Relaxed structures from a DFT study of an O dangling bond (backed by one Si) near the interface of SiO2 on Si(001)

They can include metastable forms and reference structures, such as a clean host or a free molecule. Learned potentials proposed many of the starting structures, and made any amorphous part.

A reaction's end (H8O86Si166), relaxed in r2SCAN:
260
Lattice="12.1738 0 0 0 12.1738 0 -0.3008 0.1299 29.8115" pbc="T T T"
O 0.974 8.328 -0.001
O 5.979 6.071 0.1
Si 9.366 11.251 0.108
O 3.817 1.39 0.21
Si 2.469 8.951 0.403
Si 2.267 0.925 0.537
O 10.425 10.09 0.476
Si 4.49 5.554 0.636
Si 11.735 7.678 0.63
Si 7.121 10.567 0.626
Si 5.296 1.923 0.696
Si 11.914 3.91 0.729
Si 7.467 6.619 0.669
Si 9.566 3.285 0.89
O 9.884 0.306 1.01
Si 2.329 10.983 1.679
Si 3.525 7.341 1.823
Si 6.12 0.081 1.922
Si 1.121 2.435 1.947
Si 7.21 8.59 1.93
Si 10.914 9.433 1.921
Si 8.42 4.967 2.032
Si 12.108 5.869 1.981
Si 4.827 3.738 2.068
Si 9.667 1.396 2.216
Si 4.179 11.562 3.145
Si 5.331 8.011 3.24
Si 0.52 10.419 3.162
Si 2.924 3.142 3.314
Si 1.771 6.642 3.258
Si 9.046 9.095 3.329
Si 7.81 0.69 3.432
Si 11.587 1.784 3.447
Si 6.649 4.286 3.409
Si 10.253 5.556 3.385
Si 1.129 8.551 4.542
Si 3.55 1.221 4.561
Si 5.997 6.18 4.641
Si 4.756 9.805 4.628
Si 10.88 3.68 4.692
Si 2.369 4.919 4.722
Si 8.446 10.963 4.668
Si -0.044 12.111 4.721
Si 7.209 2.483 4.787
Si 9.656 7.345 4.759
Si 1.783 0.611 6.018
Si 5.335 1.836 6.021
Si 0.524 4.308 6.047
Si 4.205 5.531 6.039
Si 11.526 7.973 6.019
Si 2.933 9.158 5.972
Si 6.599 10.37 6.011
Si 10.265 11.558 6.046
Si 9.068 3.074 6.078
Si 7.804 6.737 6.059
Si 9.671 1.23 7.398
Si 1.145 2.456 7.369
Si 4.779 3.678 7.382
Si 8.431 4.904 7.413
Si -0.071 6.137 7.392
Si 3.569 7.355 7.379
Si 7.207 8.561 7.41
Si 10.881 9.757 7.419
Si 2.36 10.967 7.381
Si 5.988 12.196 7.379
Si 7.824 0.639 8.735
Si 11.496 1.858 8.745
Si 2.958 3.08 8.741
Si 10.272 5.524 8.75
Si 1.755 6.728 8.749
Si 4.174 11.574 8.749
Si 6.602 4.273 8.759
Si 5.39 7.94 8.769
Si 9.044 9.146 8.773
Si 0.532 10.395 8.759
Si -0.074 0.054 10.119
Si 3.562 1.247 10.094
Si 7.233 2.459 10.115
Si 10.898 3.694 10.108
Si 2.373 4.9 10.114
Si 5.987 6.094 10.134
Si 9.638 7.306 10.137
Si 1.124 8.55 10.095
Si 4.785 9.767 10.119
Si 8.435 10.998 10.103
Si 5.392 1.846 11.449
Si 2.948 9.138 11.447
Si 1.746 0.662 11.485
Si 9.062 3.103 11.468
Si 0.567 4.278 11.475
Si 4.17 5.496 11.523
Si 7.815 6.68 11.511
Si 11.479 7.927 11.461
Si 6.61 10.397 11.466
Si 10.258 11.627 11.459
Si 9.679 1.298 12.825
Si -0.034 6.102 12.815
Si 7.187 8.549 12.793
Si 10.831 9.767 12.773
Si 2.332 10.962 12.774
Si 5.994 12.224 12.832
Si 1.185 2.484 12.896
Si 4.807 3.639 12.854
Si 8.444 4.864 12.921
Si 3.532 7.348 12.859
Si 8.989 9.198 14.126
Si 0.499 10.325 14.096
Si 4.139 11.553 14.139
Si 7.828 0.749 14.165
Si 11.495 1.902 14.217
Si 10.355 5.509 14.191
Si 5.373 7.979 14.173
Si 3.05 3.012 14.292
Si 6.578 4.226 14.285
Si 1.737 6.696 14.256
Si 9.718 7.399 15.441
Si 8.367 11.068 15.443
Si -0.101 12.154 15.427
Si 5.976 6.165 15.499
Si 3.589 1.102 15.636
Si 10.924 3.711 15.644
Si 2.505 4.89 15.609
Si 1.051 8.546 15.565
Si 4.773 9.784 15.56
Si 7.152 2.393 15.755
Si 7.942 6.591 16.662
Si 10.278 11.438 16.73
Si 1.773 0.105 16.817
Si 2.829 9.355 16.83
Si 6.44 10.929 16.787
Si 8.891 3.554 16.898
Si 0.683 4.323 16.936
Si 11.25 8.459 16.89
Si 5.539 1.052 17.006
Si 4.305 5.574 17.028
O 8.292 5.065 17.144
O 10.727 9.953 17.257
O 2.321 10.824 17.335
O 0.403 5.783 17.603
H 4.796 4.35 17.731
H 10.036 0.146 17.904
O 7.846 7.625 17.923
O 1.26 0.768 18.215
O 1.04 3.355 18.205
O 3.065 8.425 18.175
O 6.888 10.162 18.184
O 9.236 3.104 18.437
O 11.348 7.846 18.404
Si 4.141 7.303 18.665
Si 11.716 6.345 18.848
Si 7.028 8.679 18.825
O 10.375 5.471 18.994
O 5.534 8.08 18.975
Si 1.584 2.097 19.058
Si 4.612 1.355 19.208
O 3.196 2.191 19.248
Si 9.672 4.153 19.605
O 4.344 12.027 19.808
H 11.563 9.985 20.033
O 3.711 6.72 20.143
O 5.622 2.152 20.198
O 0.43 6.329 20.178
O 7.833 8.819 20.216
O 8.399 4.644 20.443
H 11.705 10.6 20.423
O 0.789 1.983 20.465
O 10.766 3.425 20.508
H 2.149 11.009 20.577
O 6.065 5.727 20.799
Si 3.474 11.395 21.05
O 10.59 0.88 21.145
O 8.005 1.492 21.076
H 2.404 7.976 21.104
O 8.7 11.162 21.125
Si 11.538 2.204 21.197
Si 4.701 6.36 21.399
Si 6.554 2.042 21.516
Si 7.266 4.934 21.532
Si 8.125 9.707 21.538
Si 9.105 0.453 21.65
Si 0.545 6.93 21.67
O 4.22 10.104 21.68
O 1.722 8.029 21.782
O 6.725 3.529 22.133
O 11.321 7.627 22.062
O 3.352 0.356 22.202
O 5.062 7.703 22.208
O 4 5.245 22.331
O 6.731 9.818 22.336
O 9.215 9.049 22.511
O 5.868 1.078 22.634
O 0.788 5.658 22.64
Si 5.24 9.262 22.596
O 11.776 2.655 22.732
O 7.775 5.853 22.766
Si 4.342 1.137 23.207
O 3.903 2.686 23.171
O 9.969 4.583 23.204
Si 10.399 8.238 23.223
O 9.019 0.541 23.266
Si 3.878 4.231 23.588
Si 10.995 3.518 23.859
Si 8.952 5.66 23.862
O 9.732 7.05 24.11
Si 1.078 5.301 24.181
O 11.298 9.149 24.222
O 4.978 9.433 24.195
O 2.457 4.493 24.301
O 11.293 0.242 24.457
Si 9.842 0.939 24.59
O 4.25 0.451 24.679
O -0.095 4.327 24.746
O 5.047 4.511 24.682
O 10.088 2.527 24.753
O 1.142 6.668 25.024
O 1.697 11.998 24.955
O 4.805 7.052 25.13
O 8.383 5.114 25.263
Si 5.434 8.507 25.449
O 7.062 8.492 25.597
Si 0.22 12.163 25.6
Si 11.182 9.381 25.831
Si 3.087 12.277 25.754
O 9.059 0.445 25.891
Si 4.946 5.621 25.859
O 9.588 9.43 26.087
O -0.243 10.755 26.296
Si 1.119 7.377 26.474
O 2.263 8.522 26.498
O 0.314 1.322 26.559
O 11.865 8.138 26.634
Si 8.073 9.263 26.611
O 2.911 1.396 26.725
Si 7.748 5.074 26.741
O 3.31 11.006 26.722
O 3.675 5.255 26.767
O 6.279 5.746 26.752
O 7.453 10.749 26.81
O 4.821 8.974 26.878
O 7.457 3.55 27.179
Si 8.274 12.093 27.179
Si 3.325 9.48 27.251
Si 1.559 1.929 27.451
O 1.75 3.55 27.612
O 1.381 6.208 27.587
O 7.266 1.032 27.754
Si 2.475 5.008 27.81
O 8.734 5.871 27.756
O 8.173 8.469 28.014
Si 7.284 2.514 28.399
O 9.323 11.728 28.355
Si 8.741 7.151 28.786
O 3.022 9.385 28.84
O 1.274 1.21 28.879
H -0.159 4.28 29.132
O 5.892 2.613 29.238
H 6.034 10.481 29.194
O 8.562 2.793 29.343
O 3.158 5.157 29.274
O 10.271 7.422 29.318

A reaction's end (H8O86Si166), relaxed in HSE06:
260
Lattice="12.1738 0 0 0 12.1738 0 -0.3008 0.1299 29.8115" pbc="T T T"
O 0.973 8.332 0.031
O 5.986 6.084 0.132
Si 9.373 11.265 0.132
O 3.823 1.38 0.255
Si 2.468 8.956 0.414
O 10.436 10.116 0.511
Si 2.273 0.927 0.578
Si 5.303 1.92 0.721
Si 4.496 5.565 0.65
Si 7.472 6.628 0.698
Si 11.732 7.686 0.653
Si 7.133 10.573 0.656
Si 11.913 3.913 0.769
Si 9.567 3.298 0.927
O 9.873 0.33 1.023
Si 2.334 10.982 1.704
Si 3.527 7.348 1.837
Si 6.124 0.081 1.95
Si 10.918 9.441 1.944
Si 1.124 2.44 1.98
Si 12.108 5.878 2.005
Si 7.214 8.597 1.957
Si 4.83 3.744 2.079
Si 8.422 4.979 2.063
Si 9.666 1.404 2.24
Si 0.527 10.418 3.184
Si 4.183 11.561 3.164
Si 2.931 3.149 3.331
Si 1.775 6.647 3.273
Si 5.332 8.016 3.255
Si 9.05 9.098 3.35
Si 6.648 4.29 3.425
Si 10.257 5.564 3.407
Si 7.813 0.692 3.456
Si 11.589 1.784 3.467
Si 3.554 1.225 4.571
Si 1.134 8.552 4.557
Si 4.759 9.807 4.644
Si 10.883 3.683 4.704
Si 2.373 4.924 4.735
Si 5.997 6.185 4.653
Si 8.449 10.964 4.685
Si -0.042 12.11 4.737
Si 7.21 2.488 4.801
Si 9.66 7.349 4.778
Si 1.788 0.613 6.025
Si 5.336 1.838 6.029
Si 4.209 5.535 6.049
Si 11.531 7.976 6.031
Si 2.936 9.159 5.984
Si 6.601 10.371 6.022
Si 9.071 3.078 6.086
Si 0.527 4.31 6.053
Si 7.805 6.74 6.068
Si 10.267 11.559 6.058
Si 9.673 1.234 7.401
Si 1.148 2.458 7.37
Si 4.781 3.68 7.386
Si 8.433 4.907 7.418
Si -0.068 6.138 7.396
Si 3.572 7.358 7.386
Si 7.208 8.563 7.417
Si 10.884 9.759 7.426
Si 2.362 10.97 7.386
Si 5.99 12.198 7.383
Si 7.826 0.642 8.734
Si 11.499 1.861 8.742
Si 2.96 3.081 8.74
Si 10.274 5.525 8.749
Si 1.757 6.728 8.75
Si 4.176 11.576 8.749
Si 6.604 4.274 8.758
Si 5.392 7.941 8.772
Si 9.046 9.147 8.775
Si 0.534 10.399 8.76
Si -0.073 0.058 10.114
Si 3.563 1.248 10.089
Si 7.235 2.461 10.111
Si 10.901 3.695 10.101
Si 2.375 4.9 10.109
Si 5.989 6.094 10.13
Si 9.639 7.307 10.133
Si 1.125 8.552 10.09
Si 4.787 9.77 10.116
Si 8.438 11.002 10.097
Si 5.393 1.847 11.44
Si 2.949 9.14 11.437
Si 10.26 11.631 11.45
Si 1.746 0.664 11.476
Si 9.066 3.103 11.458
Si 0.57 4.277 11.465
Si 4.171 5.495 11.514
Si 7.817 6.678 11.502
Si 11.48 7.929 11.451
Si 6.612 10.402 11.455
Si 9.681 1.3 12.815
Si 4.805 3.636 12.841
Si -0.034 6.103 12.797
Si 3.531 7.348 12.842
Si 7.189 8.552 12.773
Si 10.834 9.771 12.757
Si 2.332 10.963 12.758
Si 5.998 12.227 12.822
Si 1.186 2.484 12.884
Si 8.447 4.862 12.908
Si 5.375 7.982 14.146
Si 8.99 9.203 14.102
Si 0.501 10.325 14.079
Si 4.14 11.555 14.117
Si 7.829 0.753 14.154
Si 11.497 1.902 14.204
Si 10.358 5.509 14.171
Si 1.735 6.695 14.234
Si 3.047 3.011 14.278
Si 6.58 4.22 14.264
Si 9.721 7.404 15.409
Si 8.37 11.068 15.422
Si -0.098 12.151 15.409
Si 5.979 6.162 15.459
Si 1.055 8.543 15.543
Si 4.773 9.785 15.529
Si 3.589 1.098 15.616
Si 10.924 3.713 15.626
Si 2.499 4.894 15.587
Si 7.148 2.394 15.742
Si 7.942 6.596 16.62
Si 10.283 11.43 16.708
Si 1.779 0.094 16.797
Si 2.837 9.346 16.804
Si 6.437 10.931 16.755
Si 8.888 3.564 16.876
Si 0.683 4.317 16.92
Si 11.253 8.454 16.864
Si 5.533 1.046 16.99
Si 4.311 5.574 16.979
O 8.297 5.075 17.104
O 10.74 9.949 17.231
O 2.327 10.813 17.305
O 0.396 5.76 17.613
H 4.797 4.346 17.676
H 10.04 0.134 17.882
O 7.841 7.639 17.867
O 3.078 8.413 18.142
O 6.873 10.162 18.149
O 1.276 0.75 18.199
O 1.05 3.328 18.166
O 9.221 3.121 18.418
O 11.347 7.836 18.372
Si 4.152 7.284 18.627
Si 11.704 6.344 18.84
Si 7.024 8.678 18.783
O 5.54 8.069 18.936
Si 1.586 2.083 19.038
O 10.367 5.473 19.005
Si 4.605 1.339 19.204
O 3.196 2.183 19.238
Si 9.661 4.151 19.597
O 4.314 12.021 19.813
O 3.743 6.642 20.068
O 5.627 2.111 20.197
O 0.411 6.355 20.173
O 7.842 8.819 20.164
O 0.778 1.973 20.437
O 10.753 3.4 20.481
O 8.4 4.634 20.451
H 2.14 10.998 20.619
O 6.068 5.71 20.816
O 10.586 0.862 21.136
O 7.995 1.447 21.095
O 8.723 11.132 21.118
Si 3.477 11.392 21.071
Si 11.529 2.188 21.175
H 2.057 8.484 21.169
Si 4.678 6.34 21.364
Si 6.549 2.014 21.521
Si 7.263 4.914 21.539
Si 8.125 9.681 21.5
Si 9.111 0.422 21.654
Si 0.547 6.904 21.676
O 4.216 10.092 21.677
O 1.836 7.856 21.855
O 6.729 3.501 22.121
O 11.354 7.671 22.051
O 3.355 0.34 22.23
O 5.038 7.685 22.174
O 3.982 5.226 22.303
O 6.726 9.788 22.284
O 9.2 9.005 22.474
Si 5.241 9.232 22.573
O 5.857 1.073 22.653
O 11.764 2.641 22.709
O 0.744 5.64 22.651
O 7.772 5.814 22.785
Si 4.335 1.139 23.229
O 3.894 2.683 23.176
O 9.975 4.571 23.207
Si 10.393 8.233 23.207
O 9.038 0.497 23.27
Si 3.867 4.234 23.57
H 1.986 9.387 23.551
Si 10.993 3.496 23.846
H 1.959 10.075 23.831
Si 8.959 5.642 23.867
O 9.743 7.032 24.081
Si 1.064 5.281 24.185
O 11.252 9.161 24.222
O 5.014 9.409 24.173
O 2.45 4.493 24.285
O 11.297 0.255 24.493
Si 9.836 0.926 24.597
O 4.238 0.472 24.709
O 10.071 2.515 24.732
O -0.093 4.288 24.741
O 5.033 4.526 24.66
O 1.129 6.645 25.031
O 1.688 12.054 24.988
O 4.807 7.057 25.158
O 8.413 5.117 25.285
Si 5.439 8.511 25.455
O 7.061 8.503 25.632
Si 0.214 12.175 25.64
Si 3.08 0.126 25.787
Si 11.175 9.38 25.833
O 9.052 0.445 25.9
Si 4.944 5.612 25.855
O 9.589 9.426 26.123
O -0.24 10.748 26.297
Si 1.12 7.367 26.473
O 2.263 8.507 26.511
O 0.308 1.317 26.619
O 11.87 8.135 26.619
Si 8.074 9.269 26.643
O 6.282 5.722 26.738
O 3.278 11.009 26.731
O 2.911 1.402 26.774
Si 7.757 5.073 26.753
O 3.68 5.229 26.766
O 7.463 10.756 26.842
O 4.808 9.004 26.867
O 7.473 3.555 27.207
Si 8.285 12.1 27.201
Si 3.311 9.483 27.255
Si 1.557 1.933 27.496
O 1.751 3.553 27.648
O 1.391 6.202 27.584
O 7.287 1.045 27.779
Si 2.486 5.008 27.819
O 8.722 5.884 27.774
O 8.171 8.475 28.044
Si 7.295 2.522 28.427
O 9.33 11.735 28.378
Si 8.74 7.156 28.808
O 3.01 9.389 28.846
O 1.279 1.222 28.924
H -0.165 4.275 29.17
H 6.042 10.486 29.229
O 5.901 2.6 29.263
O 3.175 5.18 29.276
O 10.267 7.427 29.345
O 8.559 2.82 29.379

A reaction's end (H8O86Si166), relaxed in HSE06:
260
Lattice="12.1738 0 0 0 12.1738 0 -0.3008 0.1299 29.8115" pbc="T T T"
O 0.968 8.329 0.031
O 5.981 6.079 0.131
Si 9.371 11.262 0.131
O 3.822 1.377 0.252
Si 2.463 8.953 0.415
O 10.435 10.115 0.512
Si 2.271 0.922 0.568
Si 4.491 5.557 0.648
Si 5.3 1.915 0.723
Si 7.467 6.624 0.697
Si 11.727 7.684 0.654
Si 7.13 10.571 0.656
Si 11.911 3.912 0.766
Si 9.565 3.295 0.926
O 9.87 0.329 1.02
Si 2.331 10.98 1.702
Si 3.523 7.344 1.834
Si 10.916 9.439 1.946
Si 6.122 0.077 1.951
Si 1.122 2.436 1.971
Si 12.105 5.876 2.006
Si 7.211 8.595 1.956
Si 4.827 3.74 2.08
Si 8.419 4.976 2.062
Si 9.664 1.402 2.239
Si 0.525 10.417 3.184
Si 4.18 11.559 3.164
Si 2.927 3.146 3.328
Si 1.772 6.646 3.272
Si 5.328 8.014 3.253
Si 6.645 4.289 3.425
Si 10.254 5.562 3.407
Si 9.047 9.097 3.35
Si 7.811 0.691 3.456
Si 11.588 1.782 3.464
Si 3.551 1.224 4.571
Si 1.133 8.551 4.557
Si 4.757 9.806 4.644
Si 10.882 3.682 4.702
Si 2.371 4.922 4.733
Si 5.996 6.185 4.652
Si 8.448 10.964 4.686
Si -0.043 12.111 4.737
Si 7.208 2.487 4.802
Si 9.658 7.349 4.778
Si 1.786 0.615 6.025
Si 5.335 1.839 6.029
Si 4.207 5.535 6.048
Si 11.53 7.977 6.031
Si 2.935 9.16 5.985
Si 6.599 10.372 6.022
Si 9.07 3.079 6.086
Si 0.526 4.311 6.053
Si 7.803 6.742 6.068
Si 10.266 11.561 6.058
Si 9.672 1.235 7.402
Si 1.147 2.461 7.371
Si 4.78 3.682 7.386
Si 8.432 4.909 7.417
Si -0.068 6.14 7.396
Si 3.572 7.359 7.386
Si 7.208 8.565 7.417
Si 10.883 9.761 7.426
Si 2.361 10.972 7.386
Si 5.989 12.2 7.384
Si 7.825 0.646 8.735
Si 11.498 1.865 8.743
Si 2.96 3.085 8.741
Si 10.274 5.528 8.749
Si 4.175 11.58 8.75
Si 6.603 4.278 8.759
Si 1.757 6.731 8.75
Si 5.392 7.944 8.772
Si 9.045 9.151 8.775
Si 0.534 10.402 8.761
Si -0.073 0.062 10.115
Si 3.564 1.253 10.09
Si 7.235 2.465 10.113
Si 10.9 3.699 10.103
Si 2.376 4.904 10.111
Si 5.99 6.098 10.131
Si 9.639 7.31 10.133
Si 1.126 8.555 10.09
Si 4.788 9.774 10.116
Si 8.438 11.006 10.099
Si 5.393 1.853 11.443
Si 2.95 9.144 11.437
Si 1.747 0.67 11.476
Si 9.066 3.11 11.46
Si 0.569 4.283 11.466
Si 4.173 5.5 11.516
Si 7.818 6.683 11.503
Si 11.48 7.934 11.451
Si 6.613 10.407 11.457
Si 10.26 11.637 11.451
Si 6 0.061 12.824
Si 9.682 1.308 12.818
Si 4.807 3.643 12.846
Si -0.033 6.11 12.799
Si 3.534 7.353 12.844
Si 7.19 8.557 12.775
Si 10.833 9.777 12.756
Si 2.334 10.97 12.757
Si 1.188 2.492 12.885
Si 8.449 4.869 12.911
Si 5.377 7.987 14.149
Si 8.991 9.21 14.103
Si 0.502 10.333 14.075
Si 4.141 11.562 14.118
Si 7.831 0.762 14.158
Si 11.499 1.914 14.205
Si 10.358 5.52 14.175
Si 1.737 6.702 14.235
Si 3.048 3.021 14.282
Si 6.583 4.228 14.27
Si 9.721 7.415 15.415
Si 8.371 11.075 15.423
Si -0.097 12.16 15.404
Si 5.981 6.17 15.468
Si 1.057 8.553 15.539
Si 4.775 9.792 15.53
Si 3.59 1.106 15.617
Si 10.931 3.727 15.63
Si 2.502 4.904 15.593
Si 7.156 2.405 15.749
Si 7.943 6.608 16.63
Si 10.284 11.441 16.704
Si 1.777 0.101 16.794
Si 2.838 9.354 16.803
Si 6.439 10.937 16.757
Si 8.899 3.579 16.885
Si 0.689 4.33 16.931
Si 11.257 8.467 16.863
Si 5.537 1.052 16.985
Si 4.311 5.584 16.988
O 8.308 5.09 17.116
O 10.744 9.963 17.23
O 2.329 10.821 17.304
O 0.411 5.769 17.635
H 4.795 4.354 17.683
H 10.042 0.148 17.877
O 7.837 7.648 17.88
O 3.075 8.421 18.14
O 1.262 0.752 18.195
O 1.058 3.331 18.168
O 6.872 10.169 18.154
O 9.249 3.146 18.425
O 11.359 7.856 18.371
Si 4.144 7.295 18.638
Si 7.018 8.687 18.794
Si 11.728 6.374 18.859
O 5.533 8.08 18.947
Si 1.583 2.081 19.037
O 10.389 5.506 19.041
Si 4.613 1.341 19.197
O 3.193 2.165 19.237
Si 9.677 4.177 19.609
O 4.352 12.017 19.811
O 3.736 6.651 20.079
O 5.624 2.13 20.186
O 0.452 6.422 20.182
O 7.832 8.829 20.178
O 0.774 1.974 20.436
O 10.764 3.424 20.498
O 8.403 4.647 20.452
H 2.162 11.006 20.57
O 6.069 5.719 20.817
O 10.572 0.882 21.122
O 7.983 1.443 21.083
O 8.728 11.132 21.138
Si 3.486 11.4 21.053
Si 11.528 2.197 21.177
Si 4.679 6.348 21.367
H 1.909 8.706 21.404
H -0.204 10.642 21.376
Si 6.543 2.02 21.511
Si 7.263 4.92 21.538
Si 8.112 9.688 21.518
Si 9.106 0.432 21.653
Si 0.544 6.944 21.701
O 4.184 10.099 21.706
O 1.789 7.936 21.958
O 6.729 3.504 22.116
O 11.307 7.643 22.051
H 0.008 10.564 22.086
O 3.34 0.358 22.2
O 5.04 7.693 22.177
O 3.989 5.231 22.307
O 6.705 9.81 22.289
O 9.17 9.002 22.505
O 5.846 1.075 22.636
O 0.765 5.656 22.643
Si 5.226 9.238 22.583
O 11.766 2.634 22.715
O 7.769 5.81 22.791
Si 4.324 1.14 23.211
O 3.889 2.685 23.173
O 9.969 4.559 23.215
Si 10.37 8.221 23.218
O 9.036 0.526 23.268
Si 3.871 4.235 23.57
Si 10.999 3.493 23.852
Si 8.953 5.63 23.875
O 9.73 7.022 24.101
Si 1.072 5.29 24.177
O 11.255 9.139 24.224
O 4.994 9.405 24.184
O 2.456 4.499 24.286
O 11.291 0.23 24.485
Si 9.842 0.925 24.6
O 4.226 0.451 24.68
O -0.085 4.297 24.733
O 5.039 4.516 24.661
O 10.096 2.509 24.754
O 1.13 6.648 25.029
O 1.684 11.992 24.971
O 4.802 7.046 25.155
O 8.407 5.098 25.289
Si 5.43 8.5 25.459
O 7.052 8.498 25.629
Si 0.214 12.145 25.628
Si 11.168 9.36 25.836
Si 3.075 12.272 25.763
O 9.051 0.439 25.898
Si 4.945 5.603 25.856
O 9.582 9.409 26.116
O -0.249 10.729 26.299
Si 1.117 7.359 26.474
O 2.253 8.509 26.507
O 0.315 1.293 26.599
O 11.863 8.118 26.627
Si 8.068 9.261 26.64
O 2.905 1.384 26.74
O 6.281 5.72 26.741
O 3.292 10.998 26.725
Si 7.753 5.065 26.757
O 3.684 5.216 26.768
O 7.462 10.75 26.839
O 4.803 8.981 26.876
O 7.464 3.548 27.21
Si 8.284 12.094 27.199
Si 3.308 9.475 27.256
Si 1.56 1.916 27.477
O 1.755 3.536 27.636
O 1.395 6.191 27.581
O 7.287 1.037 27.779
Si 2.486 4.993 27.815
O 8.72 5.877 27.777
O 8.164 8.467 28.041
Si 7.292 2.514 28.429
O 9.329 11.728 28.376
Si 8.735 7.151 28.809
O 3.003 9.386 28.845
O 1.286 1.207 28.908
H -0.167 4.276 29.167
H 6.039 10.485 29.228
O 5.9 2.592 29.266
O 3.171 5.166 29.275
O 10.261 7.425 29.347
O 8.558 2.815 29.379
